Relaxed surfaces of SnGe (F-43m)

Miller indices refer to the conventional cell with roughly a = 6.2 Å. A slab's termination, or an adsorbate's site, needn't be the most stable one. Unless it was free, the lattice is the bulk crystal's, which may come from another functional.

A (511) slab (26 Ge and 26 Sn atoms), relaxed in r2SCAN+rVV10 with the first 20 atoms held:
52
Lattice="8.6298 0 0 -2.1575 11.2104 0 0 0 28.666" pbc="T T F"
Ge 0 5.813 11.837
Ge 4.315 5.813 11.837
Sn 2.157 1.246 12.131
Sn 6.472 1.246 12.131
Ge 0 9.965 13.012
Ge 4.315 9.965 13.012
Sn 2.157 5.398 13.305
Sn 6.472 5.398 13.305
Ge 2.157 2.906 14.186
Ge 6.472 2.906 14.186
Sn 2.157 9.55 14.48
Sn 6.472 9.55 14.48
Ge 2.157 7.058 15.361
Ge 6.472 7.058 15.361
Sn 0 2.491 15.654
Sn 4.315 2.491 15.654
Ge 0 0 16.535
Ge 4.315 0 16.535
Sn 0 6.643 16.829
Sn 4.315 6.643 16.829
Ge 6.557 1.477 7.044
Sn 1.676 6.659 7.176
Sn -1.198 6.43 7.942
Ge 2.271 1.502 7.982
Ge 6.497 3.921 8.241
Ge 2.196 4.055 8.3
Sn 8.562 0.18 8.439
Sn 4.584 0.142 8.47
Ge 2.154 8.615 9.23
Ge 6.521 8.69 9.323
Sn 4.364 4.1 9.821
Sn 0.047 4.053 9.871
Ge -0.014 1.563 10.721
Ge 4.307 1.617 10.697
Sn 4.309 8.325 10.845
Sn 0.058 8.358 10.898
Ge -0.031 4.115 17.714
Ge 4.319 4.146 17.826
Sn 4.319 10.81 18.016
Sn 0.01 10.9 17.968
Ge 0.014 8.401 18.779
Ge 4.248 8.291 18.891
Sn 2.082 3.772 19.301
Sn 6.527 3.851 19.373
Ge 2.228 1.167 20.223
Ge 6.296 1.196 20.204
Sn 6.5 8.096 20.293
Sn 2.097 8.414 20.475
Ge 0.988 5.964 20.599
Sn 6.412 11.139 20.799
Ge 7.275 5.662 21.383
Sn 4.267 0.081 21.71

A (221) slab (30 Ge and 30 Sn atoms), relaxed in r2SCAN+rVV10 with the first 26 atoms held:
60
Lattice="4.3149 0 0 0 25.8894 0 0 0 29.5355" pbc="T T F"
Sn 0 1.438 11.717
Sn 0 14.383 11.717
Ge 0 6.472 12.225
Ge 0 19.417 12.225
Sn 2.157 5.034 12.734
Sn 2.157 17.979 12.734
Ge 2.157 10.068 13.242
Ge 2.157 23.013 13.242
Sn 0 8.63 13.751
Sn 0 21.575 13.751
Ge 0 0.719 14.259
Ge 0 13.664 14.259
Sn 2.157 12.226 14.768
Sn 2.157 25.17 14.768
Ge 2.157 4.315 15.276
Ge 2.157 17.26 15.276
Sn 0 2.877 15.785
Sn 0 15.821 15.785
Ge 0 7.911 16.293
Ge 0 20.855 16.293
Sn 2.157 6.472 16.802
Sn 2.157 19.417 16.802
Ge 2.157 11.506 17.31
Ge 2.157 24.451 17.31
Sn 0 10.068 17.819
Sn 0 23.013 17.819
Ge 2.157 1.672 6.764
Ge 0 5.115 7.736
Sn 0 14.119 7.693
Ge 0 17.581 7.712
Sn 0 0.708 7.955
Sn 2.157 3.7 8.604
Sn 2.157 16.11 8.646
Sn 0 19.687 9.514
Sn 0 7.056 9.59
Ge 2.157 21.215 9.589
Ge 2.157 8.59 9.682
Ge 0 12.448 9.922
Ge 0 25.129 10.146
Sn 2.157 11.041 10.66
Sn 2.157 23.662 10.656
Ge 2.157 2.893 11.156
Ge 2.157 15.816 11.266
Ge 0 15.051 18.237
Ge 0 2.346 18.394
Sn 2.157 0.795 18.813
Sn 2.157 13.668 18.785
Ge 2.157 5.692 19.365
Ge 2.157 18.412 19.392
Sn 0 16.95 20.058
Sn 0 4.313 20.29
Sn 2.157 8.2 20.27
Ge 0 22.221 20.393
Ge 0 9.754 20.528
Sn 2.157 20.741 20.645
Sn 0 24.759 21.178
Ge 2.157 13.746 21.426
Ge 2.157 0.374 21.52
Sn 0 12.031 22.269
Ge 0 15.217 22.266

A (211) slab (13 Ge and 13 Sn atoms), relaxed in r2SCAN+rVV10 with the first 12 atoms held:
26
Lattice="4.3149 0 0 0 10.5693 0 0 0 30.4729" pbc="T T F"
Sn 2.157 0 12.122
Ge 2.157 7.927 12.122
Ge 0 4.404 13.368
Sn 0 7.046 13.368
Ge 2.157 0.881 14.614
Sn 2.157 3.523 14.614
Sn 0 0 15.859
Ge 0 7.927 15.859
Ge 2.157 4.404 17.105
Sn 2.157 7.046 17.105
Ge 0 0.881 18.35
Sn 0 3.523 18.35
Ge 0 8.093 7.896
Sn 0 0.322 8.361
Ge 2.157 1.994 8.438
Sn 2.157 7.387 9.441
Ge 2.157 4.375 9.476
Sn 0 3.623 10.878
Ge 0 0.981 10.97
Sn 2.157 10.506 19.55
Ge 2.157 7.824 19.601
Ge 0 4.433 20.961
Sn 0 7.296 21.074
Sn 2.157 2.968 21.634
Ge 2.157 0.383 22.199
Sn 0 9.603 23.218

A (331) slab (11 Ge and 11 Sn atoms), relaxed in r2SCAN+rVV10 with the first 8 atoms held:
22
Lattice="4.3149 0 0 2.1575 9.4041 0 0 0 28.6294" pbc="T T F"
Sn 4.315 0.99 11.69
Ge 4.315 5.939 12.74
Sn 2.157 4.455 13.09
Ge 0 0 14.14
Sn 4.315 7.919 14.49
Ge 2.157 3.465 15.54
Sn 4.315 1.98 15.89
Ge 4.315 6.929 16.94
Ge 2.157 1.598 6.79
Sn 4.315 0.55 7.927
Ge 4.315 4.98 8.276
Sn 2.157 3.449 8.778
Ge 2.157 8.338 10.001
Sn 4.315 6.793 10.212
Ge 2.157 2.497 11.312
Sn 2.157 5.439 17.291
Ge 4.315 1.048 18.379
Sn 4.315 8.91 18.721
Ge 2.157 4.326 19.732
Sn 4.315 2.874 20.341
Sn 2.157 6.749 20.81
Ge 4.315 8.239 21.341

A (331) slab (22 Ge and 22 Sn atoms), relaxed in r2SCAN+rVV10 with the first 18 atoms held:
44
Lattice="4.3149 0 0 0 18.8082 0 0 0 29.6793" pbc="T T F"
Sn 0 0.99 11.69
Sn 2.157 10.394 11.69
Ge 0 5.939 12.74
Ge 2.157 15.344 12.74
Sn 2.157 4.455 13.09
Sn 0 13.859 13.09
Ge 0 0 14.14
Ge 2.157 9.404 14.14
Sn 0 7.919 14.49
Sn 2.157 17.323 14.49
Ge 2.157 3.465 15.54
Ge 0 12.869 15.54
Sn 0 1.98 15.89
Sn 2.157 11.384 15.89
Ge 0 6.929 16.94
Ge 2.157 16.333 16.94
Sn 2.157 5.444 17.29
Sn 0 14.849 17.29
Ge 2.157 1.601 6.829
Sn 2.157 10.549 7.717
Sn 0 0.541 7.985
Ge 2.157 14.1 8.233
Ge 0 4.998 8.632
Sn 2.157 3.455 8.794
Sn 0 12.479 8.83
Ge 2.157 8.626 9.735
Ge 0 17.657 9.994
Sn 2.157 16.075 10.174
Sn 0 7.108 10.252
Ge 2.157 2.497 11.315
Ge 0 11.876 11.406
Ge 0 0.939 18.337
Ge 2.157 10.427 18.281
Sn 0 8.93 18.726
Sn 2.157 18.258 18.785
Sn 0 3.244 19.596
Ge 0 13.715 19.772
Ge 2.157 4.728 19.947
Sn 2.157 12.208 20.213
Sn 2.157 7.532 20.878
Sn 0 16.088 20.882
Ge 2.157 17.573 21.396
Ge 0 9.256 21.598
Ge 2.157 10.571 22.391

A (221) slab (15 Ge and 15 Sn atoms), relaxed in r2SCAN+rVV10 with the first 12 atoms held:
30
Lattice="4.3149 0 0 0 12.9447 0 0 0 29.027" pbc="T T F"
Sn 0 1.438 11.717
Ge 0 6.472 12.225
Sn 2.157 5.034 12.734
Ge 2.157 10.068 13.242
Sn 0 8.63 13.751
Ge 0 0.719 14.259
Sn 2.157 12.226 14.768
Ge 2.157 4.315 15.276
Sn 0 2.877 15.785
Ge 0 7.911 16.293
Sn 2.157 6.472 16.802
Ge 2.157 11.506 17.31
Ge 2.157 1.541 6.756
Sn 0 0.576 8.019
Sn 2.157 3.532 8.587
Ge 0 5.065 8.688
Ge 2.157 8.775 8.742
Sn 0 7.497 9.733
Ge 0 12.157 10.246
Sn 2.157 10.657 10.644
Ge 2.157 2.892 11.21
Sn 0 10.072 17.767
Ge 0 2.234 18.357
Sn 2.157 0.735 18.823
Ge 2.157 5.373 19.296
Sn 0 4.093 20.315
Sn 2.157 7.803 20.25
Ge 0 9.311 20.377
Sn 0 11.839 21.183
Ge 2.157 0.388 21.549
